Relaxed structures: Cmc21 ZrGeTe4(010) on P-43m Cu3VSe4(110)

2 cells of ZrGeTe4(010) on 2 of Cu3VSe4(110), with [100] along [1-10]; the film is strained by +0.0% and −1.8% in the plane and +1.0% along its normal. The learned potential PET-MAD placed the film on the substrate, for up to three pairs of terminations. DFT then relaxed up to 6 Å on each side of the interface, with the rest of the substrate held and the rest of the film rigid, and the same atoms of each slab alone.

The interface (36 Cu, 12 Ge, 48 Se, 48 Te, 12 V and 12 Zr atoms), relaxed in r2SCAN+rVV10:
168
Lattice="0 7.8438 0 -11.0929 0 0 0 0 64" pbc="T T F"
Se -6.983 0.018 7.624
Se -1.436 0.018 7.624
Cu -8.002 2.006 8.085
Cu -2.455 2.006 8.085
Cu -5.551 0.001 9.532
Cu -0.004 0.001 9.532
Se -9.63 5.954 9.482
Se -4.083 5.954 9.482
Se -9.715 1.976 9.608
Se -4.169 1.976 9.608
V -8.333 7.822 9.559
V -2.786 7.822 9.559
Cu -8.299 1.952 11.528
Cu -2.753 1.952 11.528
Cu -8.361 5.874 11.496
Cu -2.814 5.874 11.496
Se -6.966 7.818 11.468
Se -1.419 7.818 11.468
Se -6.965 3.928 11.562
Se -1.419 3.928 11.562
Se -9.678 2.002 13.479
Se -4.131 2.002 13.479
V -8.32 3.922 13.479
Cu -5.546 3.922 13.479
V -2.773 3.922 13.479
Cu 0 3.922 13.479
Se -9.678 5.842 13.479
Se -4.131 5.842 13.479
Cu -8.32 1.961 15.44
Cu -2.773 1.961 15.44
Se -6.962 3.922 15.399
Se -1.415 3.922 15.399
Cu -8.32 5.883 15.44
Cu -2.773 5.883 15.44
Se -6.962 0 15.48
Se -1.415 0 15.48
V -8.32 0 17.4
Cu -5.546 0 17.4
V -2.773 0 17.4
Cu 0 0 17.4
Se -9.678 1.92 17.4
Se -4.131 1.92 17.4
Se -9.678 5.923 17.4
Se -4.131 5.923 17.4
Se -6.962 0 19.321
Se -1.415 0 19.321
Cu -8.32 1.961 19.361
Cu -2.773 1.961 19.361
Se -6.962 3.922 19.402
Se -1.415 3.922 19.402
Cu -8.32 5.883 19.361
Cu -2.773 5.883 19.361
Se -9.678 2.002 21.322
Se -4.131 2.002 21.322
V -8.32 3.922 21.322
Cu -5.546 3.922 21.322
V -2.773 3.922 21.322
Cu 0 3.922 21.322
Se -9.678 5.842 21.322
Se -4.131 5.842 21.322
Se -6.962 3.922 23.243
Se -1.415 3.922 23.243
Se -6.962 0 23.324
Se -1.415 0 23.324
Cu -8.32 1.961 23.283
Cu -2.773 1.961 23.283
Cu -8.32 5.883 23.283
Cu -2.773 5.883 23.283
V -8.32 0 25.244
Cu -5.546 0 25.244
V -2.773 0 25.244
Cu 0 0 25.244
Se -9.678 1.92 25.244
Se -4.131 1.92 25.244
Se -9.678 5.923 25.244
Se -4.131 5.923 25.244
Cu -8.214 2.058 27.124
Se -1.419 3.883 27.138
Se -6.955 0.031 27.157
Se -1.413 0.006 27.162
Cu -2.807 1.938 27.168
Se -6.902 4.064 27.22
Cu -8.357 5.945 27.231
Cu -2.746 5.885 27.248
Se -4.3 2.097 29.015
Cu -11.058 3.722 29.046
Se -9.438 1.983 29.139
V -2.768 3.776 29.072
V -8.262 3.952 29.128
Cu -5.465 4.199 29.168
Se -9.768 5.765 29.194
Se -3.73 5.906 29.472
Se -1.484 3.122 30.831
Se -6.957 4.073 31.02
Cu -1.907 5.424 31
Cu -8.774 5.568 31.394
Te -10.26 2.334 32.533
Te -10.991 6.276 32.471
Te -8.043 6.217 33.832
Te -7.987 2.265 34.031
Te -2.146 0.373 34.139
Te -2.139 4.277 34.168
Zr -10.164 0.307 34.664
Zr -10.15 4.318 34.655
Te -5.435 0.344 35.857
Te -5.434 4.26 35.858
Ge -2.493 6.252 35.938
Ge -2.452 2.311 35.97
Ge -8.012 0.31 36.625
Ge -8.011 4.271 36.621
Te -10.971 2.323 36.724
Te -11.02 6.242 36.744
Zr -4.596 2.303 37.904
Zr -4.601 6.229 37.899
Te -7.628 2.289 38.417
Te -7.628 6.211 38.417
Te -2.529 0.344 38.766
Te -2.529 4.266 38.766
Te -4.929 0.351 40.098
Te -4.929 4.273 40.098
Te -10.478 0.36 40.706
Te -10.478 4.282 40.706
Te -8.077 0.33 42.038
Te -8.077 4.252 42.038
Te -2.085 2.298 42.389
Te -2.085 6.22 42.389
Zr -10.149 2.311 42.91
Zr -10.149 6.232 42.91
Te -5.447 2.301 44.045
Te -5.447 6.223 44.045
Ge -2.471 0.331 44.166
Ge -2.471 4.253 44.166
Ge -8.017 2.279 44.848
Ge -8.017 6.201 44.848
Te -10.989 0.343 44.967
Te -10.989 4.265 44.967
Zr -4.598 0.349 46.102
Zr -4.598 4.271 46.102
Te -7.628 0.328 46.623
Te -7.628 4.25 46.623
Te -2.529 2.305 46.971
Te -2.529 6.227 46.971
Te -4.929 2.312 48.303
Te -4.929 6.234 48.303
Te -10.478 2.321 48.911
Te -10.478 6.243 48.911
Te -8.077 2.291 50.243
Te -8.077 6.213 50.243
Te -2.085 0.337 50.594
Te -2.085 4.259 50.594
Zr -10.149 0.349 51.115
Zr -10.149 4.271 51.115
Te -5.456 0.345 52.22
Te -5.456 4.267 52.22
Ge -2.478 2.301 52.355
Ge -2.478 6.223 52.355
Ge -8.021 0.343 53.037
Ge -8.021 4.265 53.037
Te -11.004 2.31 53.16
Te -11.004 6.232 53.16
Zr -4.589 2.304 54.272
Zr -4.589 6.225 54.272
Te -7.657 2.301 54.816
Te -7.657 6.223 54.816
Te -2.524 0.34 55.173
Te -2.524 4.261 55.173
Te -4.972 0.344 56.414
Te -4.972 4.266 56.414

The strained slab of Cmc21 ZrGeTe4(010) alone (12 Ge, 48 Te and 12 Zr atoms), relaxed in r2SCAN+rVV10:
72
Lattice="0 7.8438 0 -11.0929 0 0 0 0 38.4" pbc="T T F"
Te -10.504 2.315 7.253
Te -10.503 6.237 7.252
Te -8.075 2.312 8.503
Te -8.075 6.234 8.504
Te -2.093 0.356 8.865
Te -2.093 4.277 8.865
Zr -10.131 0.352 9.426
Zr -10.132 4.274 9.426
Te -5.445 0.357 10.537
Te -5.445 4.279 10.537
Ge -2.474 2.317 10.645
Ge -2.475 6.238 10.644
Ge -8.012 0.346 11.339
Ge -8.012 4.268 11.339
Te -11.005 2.315 11.473
Te -11.005 6.237 11.473
Zr -4.589 2.321 12.587
Zr -4.589 6.242 12.587
Te -7.623 2.305 13.11
Te -7.623 6.227 13.11
Te -2.525 0.36 13.458
Te -2.525 4.282 13.458
Te -4.924 0.367 14.79
Te -4.924 4.289 14.79
Te -10.473 0.376 15.398
Te -10.473 4.298 15.398
Te -8.072 0.346 16.73
Te -8.072 4.268 16.73
Te -2.08 2.314 17.081
Te -2.08 6.236 17.081
Zr -10.144 2.326 17.602
Zr -10.144 6.248 17.602
Te -5.442 2.316 18.737
Te -5.442 6.238 18.737
Ge -2.466 0.346 18.858
Ge -2.466 4.268 18.858
Ge -8.012 2.294 19.54
Ge -8.012 6.216 19.54
Te -10.985 0.359 19.659
Te -10.985 4.281 19.659
Zr -4.593 0.365 20.794
Zr -4.593 4.287 20.794
Te -7.623 0.344 21.315
Te -7.623 4.266 21.315
Te -2.525 2.321 21.664
Te -2.525 6.243 21.664
Te -4.924 2.328 22.996
Te -4.924 6.25 22.996
Te -10.473 2.337 23.604
Te -10.473 6.258 23.604
Te -8.072 2.307 24.936
Te -8.072 6.229 24.936
Te -2.08 0.353 25.287
Te -2.08 4.275 25.287
Zr -10.144 0.365 25.807
Zr -10.144 4.287 25.807
Te -5.451 0.361 26.912
Te -5.451 4.283 26.912
Ge -2.473 2.316 27.047
Ge -2.473 6.238 27.047
Ge -8.016 0.359 27.729
Ge -8.016 4.281 27.729
Te -10.999 2.326 27.852
Te -10.999 6.247 27.852
Zr -4.584 2.319 28.964
Zr -4.584 6.241 28.964
Te -7.652 2.317 29.508
Te -7.652 6.239 29.508
Te -2.519 0.355 29.866
Te -2.519 4.277 29.866
Te -4.967 0.36 31.107
Te -4.967 4.282 31.107
